Relaxed crystal structures

FeIn8V7O32 (Fmm2), relaxed in r2SCAN:
{"group": "Fmm2", "cell": {"a": 11.546, "b": 13.283, "c": 16.907}, "sites": [["Fe", "4a", 0, 0, 0], ["In", "8c", 0, 0.124, 0.1823], ["In", "8c", 0, 0.1253, 0.6841], ["In", "16e", 0.249, 0.1251, 0.4344], ["V", "4a", 0, 0, 0.5034], ["V", "8b", 0.25, 0.25, 0.1154], ["V", "8c", 0, 0.2499, 0.8647], ["V", "8d", 0.2498, 0, 0.2527], ["O", "8c", 0, 0.1026, 0.0542], ["O", "8c", 0, 0.1027, 0.5595], ["O", "8c", 0, 0.1469, 0.8089], ["O", "8c", 0, 0.1485, 0.3077], ["O", "8d", 0.1213, 0, 0.1944], ["O", "8d", 0.1214, 0, 0.6958], ["O", "8d", 0.127, 0, 0.4451], ["O", "8d", 0.134, 0, 0.9493], ["O", "16e", 0.1206, 0.2488, 0.172], ["O", "16e", 0.1287, 0.25, 0.4221], ["O", "16e", 0.2487, 0.1478, 0.5594], ["O", "16e", 0.2498, 0.1021, 0.3091]]}

In7OsV8O32 (C2/m), relaxed in r2SCAN:
{"group": "C2/m", "cell": {"a": 13.222, "b": 11.437, "c": 10.775, "beta": 127.84}, "sites": [["In", "2a", 0, 0, 0], ["In", "4f", 0.25, 0.25, 0.5], ["In", "4h", 0, 0.2514, 0.5], ["In", "4i", 0.2484, 0, 0.9976], ["Os", "2b", 0, 0.5, 0], ["V", "4i", 0.0555, 0, 0.3612], ["V", "4i", 0.4506, 0, 0.6484], ["V", "8j", 0.1909, 0.2525, 0.1385], ["O", "4i", 0.1018, 0, 0.2488], ["O", "4i", 0.1031, 0, 0.7499], ["O", "4i", 0.3916, 0, 0.2465], ["O", "4i", 0.4138, 0, 0.7732], ["O", "8j", 0.111, 0.3717, 0.4703], ["O", "8j", 0.1136, 0.1281, 0.4778], ["O", "8j", 0.1312, 0.3852, 0.0264], ["O", "8j", 0.1355, 0.1237, 0.0217], ["O", "8j", 0.1458, 0.2481, 0.2514], ["O", "8j", 0.1502, 0.2471, 0.7499]]}

In7V8WO32 (C2/m), relaxed in r2SCAN:
{"group": "C2/m", "cell": {"a": 13.24, "b": 11.478, "c": 10.788, "beta": 127.82}, "sites": [["In", "2a", 0, 0, 0], ["In", "4f", 0.25, 0.25, 0.5], ["In", "4h", 0, 0.2491, 0.5], ["In", "4i", 0.2496, 0, 0.0009], ["V", "4i", 0.1956, 0, 0.6451], ["V", "4i", 0.3056, 0, 0.3603], ["V", "8j", 0.0531, 0.2511, 0.8605], ["W", "2b", 0, 0.5, 0], ["O", "4i", 0.1456, 0, 0.754], ["O", "4i", 0.1471, 0, 0.2483], ["O", "4i", 0.3523, 0, 0.2482], ["O", "4i", 0.359, 0, 0.7749], ["O", "8j", 0.1007, 0.252, 0.7497], ["O", "8j", 0.104, 0.3841, 0.9716], ["O", "8j", 0.1049, 0.2479, 0.2519], ["O", "8j", 0.1136, 0.1232, 0.9779], ["O", "8j", 0.1363, 0.3723, 0.5232], ["O", "8j", 0.1401, 0.1294, 0.5288]]}

In7V8WO32 (C2/m), relaxed in HSEsol:
{"group": "C2/m", "cell": {"a": 13.153, "b": 11.345, "c": 10.73, "beta": 127.79}, "sites": [["In", "2a", 0, 0, 0], ["In", "4f", 0.25, 0.25, 0.5], ["In", "4h", 0, 0.2491, 0.5], ["In", "4i", 0.2495, 0, 0.0008], ["V", "4i", 0.1962, 0, 0.6462], ["V", "4i", 0.3048, 0, 0.3591], ["V", "8j", 0.0528, 0.2513, 0.8593], ["W", "2b", 0, 0.5, 0], ["O", "4i", 0.1474, 0, 0.2473], ["O", "4i", 0.1468, 0, 0.7544], ["O", "4i", 0.3507, 0, 0.2473], ["O", "4i", 0.357, 0, 0.7726], ["O", "8j", 0.0991, 0.2519, 0.7484], ["O", "8j", 0.1042, 0.2484, 0.2529], ["O", "8j", 0.1049, 0.3835, 0.9707], ["O", "8j", 0.1126, 0.1231, 0.9759], ["O", "8j", 0.1372, 0.372, 0.5252], ["O", "8j", 0.1408, 0.1292, 0.5303]]}

CoIn8V7O32 (Fmm2), relaxed in r2SCAN:
{"group": "Fmm2", "cell": {"a": 11.481, "b": 13.246, "c": 17.146}, "sites": [["Co", "4a", 0, 0, 0], ["In", "8c", 0, 0.1246, 0.1828], ["In", "8c", 0, 0.1251, 0.6801], ["In", "16e", 0.249, 0.1244, 0.93], ["V", "4a", 0, 0, 0.501], ["V", "8b", 0.25, 0.25, 0.1095], ["V", "8c", 0, 0.2495, 0.3604], ["V", "8d", 0.2497, 0, 0.7507], ["O", "8c", 0, 0.0995, 0.0579], ["O", "8c", 0, 0.1024, 0.5568], ["O", "8c", 0, 0.1462, 0.3055], ["O", "8c", 0, 0.1494, 0.8034], ["O", "8d", 0.1215, 0, 0.693], ["O", "8d", 0.1217, 0, 0.193], ["O", "8d", 0.1278, 0, 0.4432], ["O", "8d", 0.1286, 0, 0.939], ["O", "16e", 0.1212, 0.2493, 0.167], ["O", "16e", 0.1284, 0.2495, 0.4178], ["O", "16e", 0.2495, 0.1026, 0.306], ["O", "16e", 0.2496, 0.1477, 0.0538]]}

NiIn7V8O32 (C2/m), relaxed in r2SCAN:
{"group": "C2/m", "cell": {"a": 13.159, "b": 11.439, "c": 10.696, "beta": 127.62}, "sites": [["Ni", "2a", 0, 0, 0], ["In", "2b", 0, 0.5, 0], ["In", "4f", 0.25, 0.25, 0.5], ["In", "4h", 0, 0.2487, 0.5], ["In", "4i", 0.2493, 0, 0.0049], ["V", "4i", 0.05, 0, 0.3486], ["V", "4i", 0.4435, 0, 0.6372], ["V", "8j", 0.1911, 0.2483, 0.1374], ["O", "4i", 0.0871, 0, 0.2231], ["O", "4i", 0.1074, 0, 0.7534], ["O", "4i", 0.3966, 0, 0.7499], ["O", "4i", 0.3979, 0, 0.2528], ["O", "8j", 0.1097, 0.1268, 0.4675], ["O", "8j", 0.1148, 0.3715, 0.4794], ["O", "8j", 0.131, 0.1174, 0.0264], ["O", "8j", 0.1363, 0.3773, 0.0207], ["O", "8j", 0.1449, 0.2527, 0.2511], ["O", "8j", 0.1494, 0.252, 0.7496]]}

MnIn8V7O32 (Fmm2), relaxed in r2SCAN:
{"group": "Fmm2", "cell": {"a": 11.47, "b": 13.305, "c": 17.001}, "sites": [["Mn", "4a", 0, 0, 0], ["In", "8c", 0, 0.1242, 0.1796], ["In", "8c", 0, 0.1251, 0.6809], ["In", "16e", 0.2486, 0.1252, 0.9314], ["V", "4a", 0, 0, 0.5004], ["V", "8b", 0.25, 0.25, 0.1111], ["V", "8c", 0, 0.2493, 0.3607], ["V", "8d", 0.2497, 0, 0.7511], ["O", "8c", 0, 0.1024, 0.0546], ["O", "8c", 0, 0.1018, 0.5566], ["O", "8c", 0, 0.1477, 0.3043], ["O", "8c", 0, 0.1482, 0.805], ["O", "8d", 0.1214, 0, 0.6932], ["O", "8d", 0.1219, 0, 0.1931], ["O", "8d", 0.1261, 0, 0.9435], ["O", "8d", 0.1297, 0, 0.4432], ["O", "16e", 0.1211, 0.2496, 0.1685], ["O", "16e", 0.1285, 0.2492, 0.4186], ["O", "16e", 0.2494, 0.1021, 0.8072], ["O", "16e", 0.2498, 0.1477, 0.5553]]}

In7V8ReO32 (C2/m), relaxed in r2SCAN:
{"group": "C2/m", "cell": {"a": 13.215, "b": 11.457, "c": 10.78, "beta": 127.7}, "sites": [["In", "2a", 0, 0, 0], ["In", "4f", 0.25, 0.25, 0.5], ["In", "4h", 0, 0.2483, 0.5], ["In", "4i", 0.2498, 0, 0.001], ["V", "4i", 0.1967, 0, 0.6469], ["V", "4i", 0.3057, 0, 0.3598], ["V", "8j", 0.0523, 0.2518, 0.8607], ["Re", "2b", 0, 0.5, 0], ["O", "4i", 0.1462, 0, 0.7555], ["O", "4i", 0.1472, 0, 0.2481], ["O", "4i", 0.3524, 0, 0.2473], ["O", "4i", 0.3587, 0, 0.7734], ["O", "8j", 0.1002, 0.253, 0.75], ["O", "8j", 0.1033, 0.3846, 0.9731], ["O", "8j", 0.1053, 0.2478, 0.2515], ["O", "8j", 0.1136, 0.1236, 0.978], ["O", "8j", 0.1361, 0.3723, 0.5236], ["O", "8j", 0.1404, 0.1291, 0.5287]]}

In7CrV8O32 (C2/m), relaxed in r2SCAN:
{"group": "C2/m", "cell": {"a": 13.137, "b": 11.439, "c": 10.729, "beta": 127.72}, "sites": [["In", "2a", 0, 0, 0], ["In", "4f", 0.25, 0.25, 0.5], ["In", "4h", 0, 0.2513, 0.5], ["In", "4i", 0.2513, 0, 0.9965], ["Cr", "2b", 0, 0.5, 0], ["V", "4i", 0.0556, 0, 0.3617], ["V", "4i", 0.4496, 0, 0.6496], ["V", "8j", 0.1902, 0.2521, 0.1374], ["O", "4i", 0.1028, 0, 0.2496], ["O", "4i", 0.1037, 0, 0.7493], ["O", "4i", 0.3918, 0, 0.2462], ["O", "4i", 0.4119, 0, 0.7723], ["O", "8j", 0.1104, 0.3725, 0.4693], ["O", "8j", 0.1142, 0.1281, 0.4787], ["O", "8j", 0.1279, 0.384, 0.0261], ["O", "8j", 0.1363, 0.1232, 0.0209], ["O", "8j", 0.1448, 0.2461, 0.2509], ["O", "8j", 0.1502, 0.2465, 0.7503]]}
